Relaxed structures: C2/c LaNbO4(22-1) on R3m InSe(0001)

1 cell of LaNbO4(22-1) on 4 of InSe(0001), with [1-10] along [10-10]; the film is strained by +4.2% and +0.4% in the plane and −1.6% along its normal. The learned potential PET-MAD placed the film on the substrate, for up to three pairs of terminations. DFT then relaxed up to 6 Å on each side of the interface, with the rest of the substrate held and the rest of the film rigid, and the same atoms of each slab alone.

The strained slab of C2/c LaNbO4(22-1) alone (12 La, 12 Nb and 48 O atoms), relaxed in r2SCAN+rVV10:
72
Lattice="0 6.9663 0 -8.044 0 0 0 0 32" pbc="T T F"
O -3.811 6.767 6.787
O -6.341 4.909 7.731
O -4.252 2.586 7.843
O -7.563 2.263 8.014
Nb -5.949 3.244 8.352
Nb -3.822 0.004 8.498
La -2.012 3.247 8.502
La -7.717 6.818 8.486
O -2.089 0.875 8.878
O -3.37 5.21 9.097
O -5.622 0.467 9.171
O -0.34 4.793 9.741
O -5.681 3.372 10.194
O -2.35 2.842 10.746
O -0.203 0.47 10.76
O -3.677 0.277 11.11
Nb -1.976 1.079 11.283
La -4.043 4.752 11.431
La -5.989 1.324 11.495
Nb -0.024 4.929 11.584
O -6.357 5.753 11.898
O -7.784 3.181 12.115
O -1.753 5.54 12.133
O -4.458 2.749 12.824
O -1.738 1.263 13.107
O -6.549 0.806 13.792
O -4.434 5.437 13.794
O -7.914 5.214 14.049
Nb -6.194 6.031 14.311
La -0.189 2.697 14.464
La -2.171 6.274 14.5
Nb -4.211 2.938 14.653
O -2.493 3.753 14.919
O -3.849 1.198 15.173
O -5.971 3.53 15.17
O -0.617 0.738 15.856
O -5.941 6.219 16.139
O -0.593 3.426 16.826
O -2.707 5.761 16.824
O -4.073 3.204 17.081
Nb -2.353 4.02 17.343
La -4.391 0.686 17.496
La -6.373 4.263 17.532
Nb -0.37 0.927 17.685
O -6.695 1.742 17.951
O -2.129 1.519 18.202
O -0.008 6.154 18.205
O -4.819 5.694 18.888
O -2.099 4.208 19.171
O -4.81 1.423 19.846
O -6.836 3.768 19.863
O -0.206 1.201 20.097
Nb -6.536 2.026 20.411
La -0.578 5.632 20.492
La -2.515 2.201 20.563
Nb -4.589 5.868 20.713
O -2.893 6.675 20.88
O -6.358 6.475 21.245
O -4.2 4.113 21.272
O -0.883 3.594 21.793
O -6.21 2.148 22.246
O -0.939 6.523 22.819
O -3.199 1.745 22.869
O -4.467 6.056 23.136
La -6.872 0.127 23.503
La -4.548 3.697 23.488
Nb -2.745 6.956 23.485
Nb -0.606 3.721 23.633
O -7.038 4.715 23.94
O -2.314 4.359 24.141
O -0.179 2.07 24.267
O -2.757 0.219 25.199
